Relaxed structures: I4/mmm Sr2TiO4(001) on F-43m GaAs(110)

3 cells of Sr2TiO4(001) on 2 of GaAs(110), with [010] along [1-10]; the film is strained by +2.9% and −3.0% in the plane and +0.2% along its normal. The learned potential PET-MAD placed the film on the substrate, for up to three pairs of terminations. DFT then relaxed up to 6 Å on each side of the interface, with the rest of the substrate held and the rest of the film rigid, and the same atoms of each slab alone.

The interface (24 As, 24 Ga, 36 O, 18 Sr and 9 Ti atoms), relaxed in r2SCAN+rVV10:
111
Lattice="3.9949 0 0 0 11.2994 0 0 0 56" pbc="T T F"
As 3.987 1.229 7.215
As 3.987 6.878 7.215
Ga 1.99 2.421 7.884
Ga 1.99 8.071 7.884
Ga 3.994 0.015 9.368
Ga 3.994 5.665 9.368
As 1.995 4.246 9.468
As 1.995 9.896 9.468
As 3.994 1.387 11.434
As 3.994 7.037 11.434
Ga 1.997 2.811 11.465
Ga 1.997 8.46 11.465
Ga 0 0 13.447
As 1.998 4.237 13.447
Ga 0 5.65 13.447
As 1.998 9.887 13.447
As 0 1.412 15.445
Ga 1.998 2.825 15.445
As 0 7.062 15.445
Ga 1.998 8.475 15.445
Ga 0 0 17.442
As 1.998 4.237 17.442
Ga 0 5.65 17.442
As 1.998 9.887 17.442
As 0 1.412 19.44
Ga 1.998 2.825 19.44
As 0 7.062 19.44
Ga 1.998 8.475 19.44
Ga 0 0 21.437
As 1.998 4.237 21.437
Ga 0 5.65 21.437
As 1.998 9.887 21.437
As 0 1.412 23.435
Ga 1.998 2.825 23.435
As 0 7.062 23.435
Ga 1.998 8.475 23.435
As 1.998 4.189 25.45
Ga 0 5.6 25.38
As 1.999 9.924 25.4
Ga 0.001 0.043 25.506
As 0.001 7.106 27.316
Ga 1.999 2.725 27.435
Ga 1.998 8.52 27.374
As 0.001 1.327 27.641
Ga 0.006 5.313 28.872
As 1.995 9.669 29.448
As 2.004 4.125 29.521
Ga 3.992 11.044 29.725
O 3.99 0.371 31.505
Sr 1.984 1.94 32.13
O 0.023 3.982 32.323
Sr 1.999 5.699 32.31
O 0.018 7.434 32.336
Sr 2.022 9.4 32.385
O 0.045 9.536 34.009
O 2.036 0.057 34.131
O 0.056 1.888 34.059
Ti 3.985 3.816 34.126
O 2.029 3.82 34.208
Ti 0.005 7.55 34.178
O 2.025 7.588 34.243
Ti 3.962 0.068 34.375
O 0.036 5.702 34.428
Sr 1.991 2.059 36.039
Sr 2.014 5.67 36.045
Sr 1.995 9.367 36.063
O 0.004 0.043 36.186
O 0.014 7.764 36.241
O 0.015 3.677 36.254
O 2.003 1.936 38.526
O 2.003 5.702 38.526
O 2.003 9.469 38.526
Sr 0.005 0.053 38.682
Sr 0.005 3.819 38.682
Sr 0.005 7.585 38.682
O 2.003 0.053 40.518
O 0.005 1.936 40.519
Ti 2.003 1.936 40.519
O 2.003 3.819 40.518
O 0.005 5.702 40.519
Ti 2.003 5.702 40.519
O 2.003 7.586 40.518
O 0.005 9.469 40.519
Ti 2.003 9.469 40.519
Sr 0.005 0.053 42.356
Sr 0.005 3.819 42.356
Sr 0.005 7.586 42.356
O 2.003 1.936 42.511
O 2.003 5.702 42.511
O 2.003 9.469 42.511
O 3.992 0.057 44.826
O 3.992 3.823 44.826
O 3.992 7.589 44.826
Sr 2.004 1.939 44.978
Sr 2.004 5.705 44.978
Sr 2.004 9.472 44.978
Ti 0.016 0.057 46.84
O 1.99 0.056 46.835
O 3.983 1.939 46.814
Ti 0.016 3.824 46.84
O 1.99 3.822 46.835
O 3.983 5.706 46.814
Ti 0.016 7.59 46.84
O 1.99 7.589 46.835
O 3.983 9.472 46.814
Sr 2.011 1.941 48.614
Sr 2.011 5.708 48.614
Sr 2.011 9.474 48.614
O 3.988 0.054 48.779
O 3.988 3.82 48.779
O 3.988 7.587 48.779

The strained slab of I4/mmm Sr2TiO4(001) alone (36 O, 18 Sr and 9 Ti atoms), relaxed in r2SCAN+rVV10:
63
Lattice="3.9949 0 0 0 11.2994 0 0 0 30.24" pbc="T T F"
O 0.042 0.019 6.865
O 0.042 3.786 6.865
O 0.041 7.552 6.865
Sr 1.972 1.901 7.03
Sr 1.972 5.669 7.03
Sr 1.973 9.435 7.03
O 2.04 0.018 8.812
Ti 3.968 0.018 8.809
O 0.058 1.902 8.829
O 2.039 3.785 8.811
Ti 3.968 3.785 8.808
O 0.058 5.668 8.83
O 2.039 7.552 8.812
Ti 3.969 7.551 8.809
O 0.058 9.435 8.829
Sr 1.994 1.902 10.673
Sr 1.994 5.667 10.673
Sr 1.993 9.434 10.674
O 0.03 0.019 10.819
O 0.03 3.785 10.819
O 0.029 7.552 10.819
O 2.008 1.9 13.129
O 2.008 5.667 13.129
O 2.008 9.433 13.129
Sr 0.011 0.017 13.284
Sr 0.011 3.783 13.284
Sr 0.011 7.55 13.284
O 2.008 0.017 15.121
O 0.011 1.9 15.121
Ti 2.008 1.9 15.121
O 2.008 3.783 15.121
O 0.011 5.666 15.121
Ti 2.008 5.667 15.121
O 2.008 7.55 15.121
O 0.011 9.433 15.121
Ti 2.008 9.433 15.121
Sr 0.011 0.017 16.958
Sr 0.011 3.783 16.958
Sr 0.011 7.55 16.958
O 2.008 1.9 17.113
O 2.008 5.667 17.113
O 2.008 9.433 17.113
O 0.002 0.021 19.428
O 0.002 3.787 19.428
O 0.002 7.554 19.428
Sr 2.009 1.903 19.58
Sr 2.009 5.669 19.58
Sr 2.009 9.436 19.58
Ti 0.021 0.022 21.442
O 1.995 0.02 21.437
O 3.989 1.903 21.416
Ti 0.021 3.788 21.442
O 1.995 3.786 21.437
O 3.989 5.67 21.416
Ti 0.021 7.555 21.442
O 1.995 7.553 21.437
O 3.989 9.436 21.416
Sr 2.016 1.906 23.216
Sr 2.016 5.672 23.216
Sr 2.016 9.439 23.216
O 3.993 0.018 23.381
O 3.993 3.785 23.381
O 3.993 7.551 23.381
